Relaxed structures: P213 RhSi(100) on P43212 ZnP2(001)

5 cells of RhSi(100) on 4 of ZnP2(001), with [02-1] along [100]; the film is strained by −3.7% and −3.7% in the plane and +6.0% along its normal. The learned potential PET-MAD placed the film on the substrate, for up to three pairs of terminations. DFT then relaxed up to 6 Å on each side of the interface, with the rest of the substrate held and the rest of the film rigid, and the same atoms of each slab alone.

The interface (64 P, 50 Rh, 50 Si and 32 Zn atoms), relaxed in r2SCAN+rVV10:
196
Lattice="10.0732 0 0 0 10.0732 0 0 0 43.2" pbc="T T F"
P 3.63 1.012 7.071
P 8.667 1.012 7.071
P 3.63 6.048 7.071
P 8.667 6.048 7.071
Zn 2.032 4.403 7.479
Zn 7.069 4.403 7.479
Zn 2.032 9.44 7.479
Zn 7.069 9.44 7.479
P 2.632 2.392 8.421
P 7.668 2.392 8.421
P 2.632 7.429 8.421
P 7.668 7.429 8.421
P 0.034 0.035 8.466
P 5.071 0.035 8.466
P 0.034 5.072 8.466
P 5.071 5.072 8.466
P 0.971 1.59 9.664
P 6.008 1.59 9.664
P 0.971 6.626 9.664
P 6.008 6.626 9.664
Zn 4.339 3.268 9.811
Zn 9.375 3.268 9.811
Zn 4.339 8.305 9.811
Zn 9.375 8.305 9.811
Zn 1.743 0.681 11.664
Zn 6.78 0.681 11.664
Zn 1.743 5.718 11.664
Zn 6.78 5.718 11.664
P 3.431 4.037 11.818
P 8.468 4.037 11.818
P 3.431 9.074 11.818
P 8.468 9.074 11.818
P 2.56 2.422 13.046
P 7.597 2.422 13.046
P 4.995 4.94 13.011
P 10.032 4.94 13.011
P 2.56 7.459 13.046
P 7.597 7.459 13.046
P 4.995 9.977 13.011
P 10.032 9.977 13.011
P 4.124 1.519 14.24
P 9.161 1.519 14.24
P 4.124 6.556 14.24
P 9.161 6.556 14.24
Zn 0.775 3.2 14.394
Zn 5.811 3.2 14.394
Zn 0.775 8.236 14.394
Zn 5.811 8.236 14.394
Zn 3.2 0.775 16.255
Zn 8.236 0.775 16.255
Zn 3.2 5.811 16.255
Zn 8.236 5.811 16.255
P 1.519 4.124 16.409
P 6.556 4.124 16.409
P 1.519 9.161 16.409
P 6.556 9.161 16.409
P 2.422 2.56 17.603
P 7.459 2.56 17.603
P 4.94 4.995 17.638
P 9.977 4.995 17.638
P 2.422 7.597 17.603
P 7.459 7.597 17.603
P 4.94 10.032 17.638
P 9.977 10.032 17.638
P 4.03 3.43 18.844
P 9.09 3.419 18.813
P 9.079 8.461 18.841
P 4.019 8.482 18.856
Zn 0.685 1.745 18.984
Zn 5.714 1.732 18.985
Zn 0.671 6.791 18.953
Zn 5.716 6.79 18.993
Zn 8.313 4.322 20.788
Zn 3.238 4.367 20.842
P 6.642 0.859 20.942
Zn 8.356 9.297 20.909
Zn 3.206 9.438 20.855
P 6.67 6.003 20.979
P 1.54 6.086 20.98
P 1.531 1.092 21.057
P 7.569 2.498 22.087
P 5.136 4.995 22.132
P 5.064 0.005 22.179
P 10.008 5.223 22.156
P 2.392 7.682 22.221
P 10.059 0.155 22.28
P 2.42 2.69 22.288
P 7.5 7.579 22.298
P 6.043 3.362 23.331
P 5.77 8.333 23.34
Zn 4.261 1.806 23.443
Zn 4.084 6.648 23.388
P 0.905 3.791 23.466
P 0.873 8.66 23.506
Zn 9.154 1.794 23.756
Zn 9.254 6.792 23.811
Rh 1.366 5.198 25.295
Rh 7.248 3.273 25.373
Si 9.687 3.496 25.541
Rh 5.293 7.422 25.477
Rh 9.295 9.224 25.481
Si 1.728 9.588 25.46
Si 3.697 5.553 25.644
Rh 3.287 1.279 25.676
Si 7.631 7.577 25.657
Si 5.634 1.528 25.75
Si 8.255 1.214 26.23
Si 6.26 5.313 26.194
Rh 8.729 5.535 26.341
Si 2.206 3.271 26.36
Si 4.178 9.332 26.398
Rh 0.609 1.486 26.456
Si 0.286 7.214 26.467
Rh 2.633 7.535 26.53
Rh 4.663 3.567 26.602
Rh 6.655 9.593 26.57
Rh 8.764 3.086 27.811
Rh 2.717 5.095 27.936
Rh 6.807 7.081 27.901
Rh 0.753 9.136 27.913
Si 2.405 0.882 28.031
Si 0.355 4.897 28.013
Si 4.433 6.912 28.014
Si 8.472 8.932 27.997
Rh 4.808 1.105 28.059
Si 6.437 2.91 28.064
Si 9.838 1.097 28.817
Si 7.827 5.111 28.836
Rh 1.297 2.89 28.943
Si 3.771 3.14 28.907
Rh 9.409 6.892 28.924
Si 1.787 7.153 28.877
Rh 3.367 8.927 28.95
Si 5.84 9.155 28.888
Rh 7.436 0.877 28.971
Rh 5.36 4.923 28.985
Rh 3.179 1.284 30.406
Rh 7.244 3.31 30.395
Rh 1.182 5.319 30.392
Rh 5.225 7.343 30.391
Rh 9.25 9.333 30.392
Si 5.571 1.492 30.479
Si 9.604 3.502 30.495
Si 3.553 5.521 30.491
Si 7.594 7.527 30.479
Si 1.537 9.546 30.468
Si 8.194 1.255 31.332
Si 2.15 3.27 31.332
Si 6.179 5.284 31.332
Si 0.135 7.299 31.332
Si 4.165 9.314 31.332
Rh 0.581 1.495 31.41
Rh 4.611 3.51 31.41
Rh 8.64 5.525 31.41
Rh 2.596 7.539 31.41
Rh 6.625 9.554 31.41
Rh 4.745 1.071 32.824
Rh 8.774 3.086 32.824
Rh 2.73 5.1 32.824
Rh 6.76 7.115 32.824
Rh 0.716 9.13 32.824
Si 2.381 0.871 32.935
Si 6.41 2.885 32.935
Si 0.366 4.9 32.935
Si 4.396 6.915 32.935
Si 8.425 8.93 32.935
Rh 7.384 0.862 33.803
Si 9.827 1.112 33.818
Rh 1.34 2.876 33.803
Si 3.783 3.126 33.818
Rh 5.369 4.891 33.803
Si 7.812 5.141 33.818
Rh 9.398 6.905 33.803
Si 1.768 7.156 33.818
Rh 3.354 8.92 33.803
Si 5.798 9.17 33.818
Rh 3.213 1.248 35.252
Rh 7.242 3.263 35.252
Rh 1.198 5.278 35.252
Rh 5.228 7.293 35.252
Rh 9.257 9.307 35.252
Si 5.569 1.483 35.477
Si 9.598 3.497 35.477
Si 3.554 5.512 35.477
Si 7.583 7.527 35.477
Si 1.539 9.541 35.477
Si 8.254 1.265 36.174
Rh 0.553 1.531 36.172
Si 2.21 3.279 36.174
Rh 4.582 3.546 36.172
Si 6.239 5.294 36.174
Rh 8.612 5.56 36.172
Si 0.195 7.309 36.174
Rh 2.568 7.575 36.172
Si 4.225 9.323 36.174
Rh 6.597 9.59 36.172

The strained slab of P213 RhSi(100) alone (50 Rh and 50 Si atoms), relaxed in r2SCAN+rVV10:
100
Lattice="10.0732 0 0 0 10.0732 0 0 0 24" pbc="T T F"
Rh 3.236 1.234 6.709
Rh 7.266 3.248 6.709
Rh 1.222 5.263 6.709
Rh 5.251 7.277 6.709
Rh 9.28 9.292 6.709
Si 5.624 1.546 6.753
Si 9.653 3.561 6.753
Si 3.609 5.576 6.753
Si 7.639 7.59 6.753
Si 1.595 9.605 6.753
Si 8.236 1.241 7.485
Si 2.192 3.256 7.485
Si 6.222 5.271 7.485
Si 0.178 7.285 7.485
Si 4.207 9.3 7.485
Rh 0.571 1.536 7.644
Rh 4.601 3.551 7.644
Rh 8.63 5.566 7.644
Rh 2.586 7.58 7.644
Rh 6.615 9.595 7.644
Si 2.432 0.89 9.079
Rh 4.803 1.106 9.087
Si 6.461 2.905 9.079
Rh 8.833 3.121 9.087
Si 0.417 4.92 9.079
Rh 2.789 5.135 9.087
Si 4.447 6.934 9.079
Rh 6.818 7.15 9.087
Si 8.476 8.949 9.079
Rh 0.774 9.165 9.087
Rh 7.422 0.884 10.035
Si 9.862 1.117 9.991
Rh 1.378 2.899 10.035
Si 3.818 3.132 9.991
Rh 5.408 4.913 10.035
Si 7.847 5.147 9.991
Rh 9.437 6.928 10.035
Si 1.803 7.161 9.991
Rh 3.393 8.943 10.035
Si 5.833 9.176 9.991
Rh 3.195 1.284 11.501
Rh 7.225 3.299 11.501
Rh 1.181 5.314 11.501
Rh 5.21 7.328 11.501
Rh 9.239 9.343 11.501
Si 5.57 1.492 11.553
Si 9.599 3.506 11.553
Si 3.555 5.521 11.553
Si 7.584 7.536 11.553
Si 1.54 9.55 11.553
Si 8.198 1.263 12.418
Si 2.154 3.277 12.418
Si 6.183 5.292 12.418
Si 0.139 7.307 12.418
Si 4.168 9.321 12.418
Rh 0.585 1.503 12.496
Rh 4.614 3.518 12.496
Rh 8.643 5.532 12.496
Rh 2.599 7.547 12.496
Rh 6.629 9.562 12.496
Rh 4.749 1.079 13.911
Rh 8.778 3.093 13.911
Rh 2.734 5.108 13.911
Rh 6.763 7.123 13.911
Rh 0.719 9.137 13.911
Si 2.385 0.879 14.022
Si 6.414 2.893 14.022
Si 0.37 4.908 14.022
Si 4.399 6.922 14.022
Si 8.429 8.937 14.022
Rh 7.387 0.869 14.889
Si 9.831 1.119 14.904
Rh 1.343 2.884 14.889
Si 3.787 3.134 14.904
Rh 5.373 4.899 14.889
Si 7.816 5.149 14.904
Rh 9.402 6.913 14.889
Si 1.772 7.163 14.904
Rh 3.358 8.928 14.889
Si 5.801 9.178 14.904
Rh 3.216 1.256 16.338
Rh 7.246 3.271 16.338
Rh 1.202 5.285 16.338
Rh 5.231 7.3 16.338
Rh 9.261 9.315 16.338
Si 5.572 1.49 16.563
Si 9.601 3.505 16.563
Si 3.558 5.52 16.563
Si 7.587 7.534 16.563
Si 1.543 9.549 16.563
Si 8.258 1.272 17.26
Rh 0.557 1.539 17.258
Si 2.214 3.287 17.26
Rh 4.586 3.553 17.258
Si 6.243 5.302 17.26
Rh 8.615 5.568 17.258
Si 0.199 7.316 17.26
Rh 2.571 7.583 17.258
Si 4.228 9.331 17.26
Rh 6.601 9.597 17.258
